Relaxed structures: P212121 BaGeO3(001) on F-43m InP(100)

4 cells of BaGeO3(001) on 6 of InP(100), with [010] along [001]; the film is strained by +3.3% and −3.9% in the plane and +0.5% along its normal. The learned potential PET-MAD placed the film on the substrate, for up to three pairs of terminations. DFT then relaxed up to 6 Å on each side of the interface, with the rest of the substrate held and the rest of the film rigid, and the same atoms of each slab alone.

The interface (24 Ba, 24 Ge, 48 In, 72 O and 48 P atoms), relaxed in r2SCAN+rVV10:
216
Lattice="4.162 4.162 0 -12.4861 12.4861 0 0 0 56" pbc="T T F"
In -0.001 0.005 7.584
In -4.163 4.167 7.584
In -8.325 8.329 7.584
P 0.001 2.387 7.791
P 0.001 5.946 7.789
P -4.161 6.549 7.791
P -4.161 10.108 7.789
P -8.323 10.711 7.791
P -8.323 14.27 7.789
In 2.082 2.08 9.344
In -2.08 6.242 9.344
In 2.078 6.243 9.345
In -6.242 10.404 9.344
In -2.084 10.405 9.345
In -6.247 14.567 9.345
P -2.088 4.161 10.832
P 2.088 4.16 10.832
P -6.25 8.323 10.832
P -2.074 8.322 10.832
P -10.412 12.485 10.832
P -6.236 12.485 10.832
In 0 0 12.296
In -4.162 4.162 12.296
In 0 4.162 12.296
In -8.324 8.324 12.296
In -4.162 8.324 12.296
In -8.324 12.486 12.296
P 0 2.081 13.767
P -4.162 6.243 13.767
P 0 6.243 13.767
P -8.324 10.405 13.767
P -4.162 10.405 13.767
P -8.324 14.567 13.767
In -2.081 2.081 15.239
In 2.081 2.081 15.239
In -6.243 6.243 15.239
In -2.081 6.243 15.239
In -10.405 10.405 15.239
In -6.243 10.405 15.239
P -2.081 4.162 16.71
P 2.081 4.162 16.71
P -6.243 8.324 16.71
P -2.081 8.324 16.71
P -10.405 12.486 16.71
P -6.243 12.486 16.71
In 0 0 18.182
In -4.162 4.162 18.182
In 0 4.162 18.182
In -8.324 8.324 18.182
In -4.162 8.324 18.182
In -8.324 12.486 18.182
P 0 2.081 19.653
P -4.162 6.243 19.653
P 0 6.243 19.653
P -8.324 10.405 19.653
P -4.162 10.405 19.653
P -8.324 14.567 19.653
In -2.081 2.081 21.125
In 2.081 2.081 21.125
In -6.243 6.243 21.125
In -2.081 6.243 21.125
In -10.405 10.405 21.125
In -6.243 10.405 21.125
P -2.081 4.162 22.596
P 2.081 4.162 22.596
P -6.243 8.324 22.596
P -2.081 8.324 22.596
P -10.405 12.486 22.596
P -6.243 12.486 22.596
In 0 0 24.068
In -4.162 4.162 24.068
In 0 4.162 24.068
In -8.324 8.324 24.068
In -4.162 8.324 24.068
In -8.324 12.486 24.068
P -0.016 6.23 25.512
P -4.178 6.26 25.509
P -8.311 10.418 25.509
P -4.132 10.394 25.509
P 0.048 2.077 25.59
P -8.344 14.565 25.593
In 2.069 6.2 26.98
In -2.106 6.274 26.969
In -10.373 10.374 27.014
In -2.073 10.38 27.002
In -6.208 10.456 26.951
In -10.387 14.554 27.186
P -2.547 4.149 28.38
P -6.541 8.362 28.403
P -1.831 8.328 28.585
P -10.495 12.38 28.63
P -5.799 12.483 28.563
P 2.155 4.242 28.71
In -4.215 8.303 29.078
In -0.258 4.404 29.151
In -8.11 12.14 29.221
O -1.149 4.62 31.146
O -4.523 7.685 31.127
O -7.841 11.001 31.099
Ba -4.076 4.859 31.43
Ba -7.404 8.029 31.526
O -10.979 13.893 31.473
Ba -1.017 1.658 31.633
Ba -10.56 11.171 31.726
O -2.491 9.727 32.169
O 0.68 6.671 32.387
Ge -3.467 8.324 32.354
Ge -6.74 11.487 32.365
O -5.689 12.851 32.359
O -8.81 15.934 32.425
Ge -0.277 5.241 32.503
Ge -9.854 14.566 32.549
O -5.632 10.067 32.584
O -2.359 6.947 32.692
O -8.637 13.229 32.798
O 0.879 3.92 32.886
O -4.225 8.303 33.973
O -7.424 11.277 34.017
O -1.114 5.126 34.082
Ge -5.641 9.396 34.277
O -10.429 14.505 34.275
Ge -2.484 6.273 34.366
O -6.994 8.331 34.412
Ge -8.714 12.482 34.433
Ge 0.678 3.159 34.506
O -3.882 5.274 34.482
O -0.726 2.159 34.568
O -10.129 11.504 34.578
Ba 0.953 6.917 35.232
Ba -2.188 10.009 35.18
Ba -5.301 13.112 35.208
Ba -8.427 16.252 35.263
O -1.932 7.287 35.646
O -5.075 10.375 35.584
O -8.06 13.442 35.706
O 1.21 4.209 35.767
O 0.632 0.632 37.556
O -2.489 3.753 37.556
O -5.611 6.875 37.556
O -8.732 9.996 37.556
Ba 0.265 3.438 38.039
Ba -2.856 6.559 38.039
Ba -5.978 9.681 38.039
Ba -9.099 12.802 38.039
O -0.31 5.908 38.699
O -3.432 9.029 38.699
O -6.553 12.151 38.699
O -9.675 15.273 38.699
Ge 3.816 4.187 38.845
Ge 0.695 7.309 38.845
Ge -2.427 10.43 38.845
Ge -5.548 13.552 38.845
O 2.669 5.548 39.179
O -0.452 8.67 39.179
O -3.574 11.792 39.179
O -6.696 14.913 39.179
O -2.764 3.243 40.504
O -5.885 6.364 40.504
O -9.007 9.486 40.504
O -12.128 12.607 40.504
Ge -1.413 2.088 40.84
Ge -4.534 5.21 40.84
Ge -7.656 8.331 40.84
Ge -10.777 11.453 40.84
O -0.036 3.124 40.993
O -3.157 6.245 40.993
O -6.279 9.367 40.993
O -9.4 12.489 40.993
Ba 2.451 2.527 41.641
Ba -0.671 5.648 41.641
Ba -3.792 8.77 41.641
Ba -6.914 11.892 41.641
O 2.172 5.244 42.12
O -0.95 8.365 42.12
O -4.071 11.487 42.12
O -7.193 14.608 42.12
O -1.433 4.683 43.978
O -4.554 7.805 43.978
O -7.676 10.926 43.978
O -10.797 14.048 43.978
Ba -1.032 1.837 44.476
Ba -4.153 4.958 44.476
Ba -7.275 8.08 44.476
Ba -10.396 11.201 44.476
O 0.579 6.626 45.19
O -2.543 9.747 45.19
O -5.664 12.869 45.19
O -8.786 15.99 45.19
Ge -0.447 5.229 45.285
Ge -3.569 8.35 45.285
Ge -6.69 11.472 45.285
Ge -9.812 14.593 45.285
O 0.675 3.846 45.573
O -2.447 6.967 45.573
O -5.568 10.089 45.573
O -8.69 13.21 45.573
O 1.971 2.025 46.935
O -1.151 5.146 46.935
O -4.272 8.268 46.935
O -7.394 11.389 46.935
Ge 0.655 3.241 47.292
Ge -2.467 6.362 47.292
Ge -5.588 9.484 47.292
Ge -8.71 12.605 47.292
O -0.725 2.224 47.491
O -3.847 5.345 47.491
O -6.968 8.467 47.491
O -10.09 11.588 47.491
Ba 0.912 6.918 47.993
Ba -2.21 10.039 47.993
Ba -5.331 13.161 47.993
Ba -8.453 16.282 47.993
O 1.368 4.332 48.397
O -1.753 7.454 48.397
O -4.875 10.575 48.397
O -7.997 13.697 48.397

The strained slab of P212121 BaGeO3(001) alone (24 Ba, 24 Ge and 72 O atoms), relaxed in r2SCAN+rVV10:
120
Lattice="4.162 4.162 0 -12.4861 12.4861 0 0 0 30.24" pbc="T T F"
O -1.498 4.518 6.55
O -4.62 7.638 6.55
O -7.742 10.76 6.55
O -10.863 13.882 6.55
Ba -0.975 1.844 6.978
Ba -4.096 4.965 6.978
Ba -7.218 8.087 6.978
Ba -10.34 11.208 6.978
O 0.604 6.603 7.482
O -2.518 9.724 7.48
O -5.639 12.845 7.479
O -8.761 15.967 7.479
Ge -0.416 5.222 7.671
Ge -3.537 8.344 7.67
Ge -6.658 11.465 7.67
Ge -9.78 14.587 7.67
O 0.792 3.899 8.031
O -2.33 7.021 8.031
O -5.451 10.143 8.031
O -8.572 13.264 8.031
O -1.033 5.19 9.384
O -4.153 8.313 9.384
O -7.275 11.434 9.383
O -10.396 14.556 9.383
Ge 0.707 3.191 9.681
Ge -2.415 6.312 9.681
Ge -5.536 9.434 9.681
Ge -8.658 12.556 9.68
O -0.69 2.166 9.769
O -3.812 5.288 9.77
O -6.933 8.409 9.769
O -10.055 11.531 9.768
Ba 0.979 6.894 10.486
Ba -2.143 10.016 10.487
Ba -5.264 13.137 10.486
Ba -8.386 16.259 10.487
O 1.262 4.179 10.983
O -1.859 7.301 10.983
O -4.981 10.422 10.982
O -8.102 13.544 10.982
O -2.461 3.729 12.833
O -5.582 6.851 12.833
O -8.704 9.972 12.833
O -11.825 13.094 12.833
Ba 0.294 3.414 13.316
Ba -2.827 6.535 13.316
Ba -5.949 9.657 13.316
Ba -9.07 12.778 13.316
O -0.281 5.884 13.975
O -3.403 9.005 13.975
O -6.524 12.127 13.975
O -9.646 15.248 13.975
Ge 3.845 4.163 14.121
Ge 0.723 7.285 14.121
Ge -2.398 10.406 14.121
Ge -5.519 13.528 14.121
O 2.698 5.524 14.456
O -0.424 8.646 14.456
O -3.545 11.767 14.456
O -6.667 14.889 14.456
O -2.735 3.219 15.781
O -5.856 6.34 15.781
O -8.978 9.462 15.781
O -12.099 12.583 15.781
Ge -1.384 2.064 16.117
Ge -4.505 5.186 16.117
Ge -7.627 8.307 16.117
Ge -10.748 11.429 16.117
O -0.007 3.1 16.27
O -3.129 6.221 16.27
O -6.25 9.343 16.27
O -9.372 12.464 16.27
Ba 2.48 2.503 16.917
Ba -0.642 5.624 16.917
Ba -3.763 8.746 16.917
Ba -6.885 11.867 16.917
O 2.201 5.22 17.397
O -0.921 8.341 17.397
O -4.042 11.463 17.397
O -7.164 14.584 17.397
O -1.404 4.659 19.255
O -4.526 7.781 19.255
O -7.647 10.902 19.255
O -10.769 14.024 19.255
Ba -1.003 1.813 19.752
Ba -4.124 4.934 19.752
Ba -7.246 8.056 19.752
Ba -10.367 11.177 19.752
O 0.608 6.602 20.467
O -2.514 9.723 20.467
O -5.635 12.845 20.467
O -8.757 15.966 20.467
Ge -0.418 5.205 20.562
Ge -3.54 8.326 20.562
Ge -6.661 11.448 20.562
Ge -9.783 14.569 20.562
O 0.704 3.822 20.849
O -2.418 6.943 20.849
O -5.539 10.065 20.849
O -8.661 13.186 20.849
O 1.999 2.001 22.212
O -1.122 5.122 22.212
O -4.244 8.244 22.212
O -7.365 11.365 22.212
Ge 0.684 3.217 22.569
Ge -2.438 6.338 22.569
Ge -5.559 9.46 22.569
Ge -8.681 12.581 22.569
O -0.696 2.2 22.768
O -3.818 5.321 22.768
O -6.939 8.443 22.768
O -10.061 11.564 22.768
Ba 0.941 6.893 23.27
Ba -2.181 10.015 23.27
Ba -5.302 13.136 23.27
Ba -8.424 16.258 23.27
O 1.397 4.308 23.674
O -1.725 7.429 23.674
O -4.846 10.551 23.674
O -7.968 13.672 23.674

The interface (24 Ba, 24 Ge, 48 In, 72 O and 48 P atoms), relaxed in r2SCAN+rVV10:
216
Lattice="4.162 4.162 0 -12.4861 12.4861 0 0 0 56" pbc="T T F"
P 0.004 6.188 6.64
P -4.158 10.35 6.64
P -8.32 14.512 6.64
In -1.606 6.25 8.462
In 1.602 6.253 8.472
In -5.768 10.412 8.462
In -2.56 10.415 8.472
In -9.93 14.574 8.462
In -6.722 14.577 8.472
P -2.086 4.17 9.873
P 2.081 4.167 9.87
P -6.248 8.332 9.873
P -2.081 8.329 9.87
P -10.41 12.494 9.873
P -6.243 12.491 9.87
In -0.003 0.025 11.369
In -0.002 4.137 11.365
In -4.165 4.187 11.369
In -8.328 8.349 11.369
In -4.164 8.3 11.365
In -8.326 12.461 11.365
P 0 2.081 12.833
P -4.162 6.243 12.833
P 0 6.243 12.833
P -8.324 10.405 12.833
P -4.162 10.405 12.833
P -8.324 14.567 12.833
In -2.081 2.081 14.305
In 2.081 2.081 14.305
In -6.243 6.243 14.305
In -2.081 6.243 14.305
In -10.405 10.405 14.305
In -6.243 10.405 14.305
P -2.081 4.162 15.776
P 2.081 4.162 15.776
P -6.243 8.324 15.776
P -2.081 8.324 15.776
P -10.405 12.486 15.776
P -6.243 12.486 15.776
In 0 0 17.248
In -4.162 4.162 17.248
In 0 4.162 17.248
In -8.324 8.324 17.248
In -4.162 8.324 17.248
In -8.324 12.486 17.248
P 0 2.081 18.719
P -4.162 6.243 18.719
P 0 6.243 18.719
P -8.324 10.405 18.719
P -4.162 10.405 18.719
P -8.324 14.567 18.719
In -2.081 2.081 20.191
In 2.081 2.081 20.191
In -6.243 6.243 20.191
In -2.081 6.243 20.191
In -10.405 10.405 20.191
In -6.243 10.405 20.191
P -2.081 4.162 21.662
P 2.081 4.162 21.662
P -6.243 8.324 21.662
P -2.081 8.324 21.662
P -10.405 12.486 21.662
P -6.243 12.486 21.662
In 0 0 23.134
In -4.162 4.162 23.134
In 0 4.162 23.134
In -8.324 8.324 23.134
In -4.162 8.324 23.134
In -8.324 12.486 23.134
P 0 2.081 24.605
P -4.162 6.243 24.605
P 0 6.243 24.605
P -8.324 10.405 24.605
P -4.162 10.405 24.605
P -8.324 14.567 24.605
In -6.23 10.54 26.045
In 2.049 2.062 26.075
In 2.084 6.136 26.138
In -2.037 6.151 26.113
In -10.407 10.411 26.073
In -2.101 10.423 26.05
P -6.341 8.444 27.485
P -1.998 8.353 27.538
P -10.389 12.47 27.523
P -1.902 4.045 27.624
P 1.979 4.047 27.617
P -6.361 12.513 27.679
In -4.203 8.024 28.735
In -8.412 9.07 28.818
In -3.968 4.67 28.872
In -8.337 16.18 28.901
In -8.516 13.088 29.187
In 0.093 3.937 29.511
P 0.685 1.367 30.528
P -4.178 6.442 30.562
P -8.122 10.824 30.629
O -9.437 10.635 31.741
O -0.428 1.299 31.903
O -3.836 4.047 32.325
O -7.107 7.236 32.265
Ba -2.348 8.789 32.34
Ba -8.739 15.06 32.408
Ba 0.589 5.737 32.61
Ba -5.482 11.744 32.572
O -4.848 9.268 33.103
Ge 0.042 2.221 33.346
O 1.454 3.198 33.339
O -1.818 6.268 33.327
Ge -6.258 8.299 33.289
Ge -9.221 11.549 33.272
O -7.928 12.678 33.281
Ge -3.215 5.254 33.367
O -10.755 12.461 33.468
O -1.359 3.257 33.66
O -4.608 6.35 33.725
O -7.493 9.626 33.656
O -0.093 1.279 34.839
O -9.476 10.725 34.827
O -6.358 7.751 35.036
O -3.199 4.577 35.077
Ge -11.405 12.429 35.181
Ge -2.094 3.196 35.326
Ge -8.27 9.404 35.256
O -5.146 12.186 35.341
O 1.081 5.945 35.441
Ge -5.256 6.352 35.39
O -8.294 15.239 35.351
O -2.075 9.125 35.642
Ba 1.684 3.463 36.136
Ba -1.495 6.635 36.119
Ba -4.587 9.703 36.117
Ba -7.675 12.819 36.125
O -10.425 13.036 36.464
O -1.007 3.672 36.577
O -4.207 6.955 36.624
O -7.398 10.051 36.594
O 2.686 4.212 38.453
O -0.435 7.334 38.453
O -3.557 10.455 38.453
O -6.678 13.577 38.453
Ba -1.791 2.805 38.936
Ba -4.913 5.927 38.936
Ba -8.034 9.048 38.936
Ba -11.156 12.17 38.936
O 0.679 2.229 39.596
O -2.443 5.351 39.596
O -5.564 8.473 39.596
O -8.686 11.594 39.596
Ge 2.08 3.234 39.742
Ge -1.042 6.356 39.742
Ge -4.163 9.477 39.742
Ge -7.285 12.599 39.742
O 0.319 5.209 40.076
O -2.802 8.33 40.076
O -5.924 11.452 40.076
O -9.045 14.573 40.076
O 2.176 3.938 41.401
O -0.946 7.06 41.401
O -4.067 10.181 41.401
O -7.189 13.303 41.401
Ge 1.021 5.289 41.737
Ge -2.1 8.411 41.737
Ge -5.222 11.532 41.737
Ge -8.343 14.654 41.737
O -2.105 2.504 41.89
O -5.226 5.625 41.89
O -8.348 8.747 41.89
O -11.47 11.868 41.89
Ba 0.419 1.869 42.538
Ba -2.702 4.991 42.538
Ba -5.824 8.112 42.538
Ba -8.945 11.234 42.538
O 0.015 4.711 43.017
O -3.107 7.833 43.017
O -6.228 10.954 43.017
O -9.35 14.076 43.017
O -0.546 1.107 44.875
O -3.667 4.228 44.875
O -6.789 7.35 44.875
O -9.91 10.471 44.875
Ba 0.77 5.67 45.373
Ba -2.352 8.792 45.373
Ba -5.473 11.913 45.373
Ba -8.595 15.035 45.373
O 1.397 3.119 46.087
O -1.725 6.24 46.087
O -4.846 9.362 46.087
O -7.968 12.483 46.087
Ge 0 2.093 46.182
Ge -3.122 5.214 46.182
Ge -6.243 8.336 46.182
Ge -9.365 11.457 46.182
O -1.383 3.214 46.47
O -4.505 6.336 46.47
O -7.626 9.457 46.47
O -10.748 12.579 46.47
O -0.083 1.389 47.832
O -3.204 4.51 47.832
O -6.326 7.632 47.832
O -9.447 10.753 47.832
Ge -1.988 3.195 48.189
Ge -5.11 6.316 48.189
Ge -8.232 9.438 48.189
Ge -11.353 12.559 48.189
O 1.157 5.977 48.388
O -1.965 9.098 48.388
O -5.086 12.22 48.388
O -8.208 15.341 48.388
Ba 1.688 3.452 48.89
Ba -1.433 6.573 48.89
Ba -4.554 9.695 48.89
Ba -7.676 12.816 48.89
O -0.897 3.908 49.294
O -4.019 7.029 49.294
O -7.14 10.151 49.294
O -10.261 13.272 49.294
